Relaxed crystal structures

BaCaZr2O6 (Imm2), relaxed in r2SCAN+rVV10:
{"group": "Imm2", "cell": {"a": 5.856, "b": 8.151, "c": 5.81}, "sites": [["Ba", "2a", 0, 0, 0], ["Ca", "2b", 0, 0.5, 0.0274], ["Zr", "4d", 0, 0.2508, 0.5039], ["O", "2a", 0, 0, 0.4433], ["O", "2b", 0, 0.5, 0.611], ["O", "8e", 0.2331, 0.296, 0.2328]]}

NaLaZr2O6 (Imm2), relaxed in r2SCAN+rVV10:
{"group": "Imm2", "cell": {"a": 5.788, "b": 8.069, "c": 5.742}, "sites": [["Na", "2a", 0, 0, 0], ["La", "2b", 0, 0.5, 0.0333], ["Zr", "4d", 0, 0.2479, 0.5161], ["O", "2a", 0, 0, 0.4195], ["O", "2b", 0, 0.5, 0.624], ["O", "8e", 0.2428, 0.3061, 0.2578]]}

NaSrZrSbO6 (F-43m), relaxed in r2SCAN+rVV10:
{"group": "F-43m", "cell": {"a": 8.048}, "sites": [["Na", "4a", 0, 0, 0], ["Sr", "4b", 0.5, 0.5, 0.5], ["Zr", "4c", 0.25, 0.25, 0.25], ["Sb", "4d", 0.75, 0.75, 0.75], ["O", "24g", 0.5062, 0.25, 0.25]]}

BaSrHfZrO6 (F-43m), relaxed in r2SCAN+rVV10:
{"group": "F-43m", "cell": {"a": 8.303}, "sites": [["Ba", "4a", 0, 0, 0], ["Sr", "4b", 0.5, 0.5, 0.5], ["Hf", "4c", 0.25, 0.25, 0.25], ["Zr", "4d", 0.75, 0.75, 0.75], ["O", "24g", 0.0009, 0.25, 0.25]]}

K2ZrTeO6 (Fm-3m), relaxed in r2SCAN+rVV10:
{"group": "Fm-3m", "cell": {"a": 8.021}, "sites": [["K", "8c", 0.25, 0.25, 0.25], ["Zr", "4a", 0, 0, 0], ["Te", "4b", 0.5, 0.5, 0.5], ["O", "24e", 0.2602, 0, 0]]}
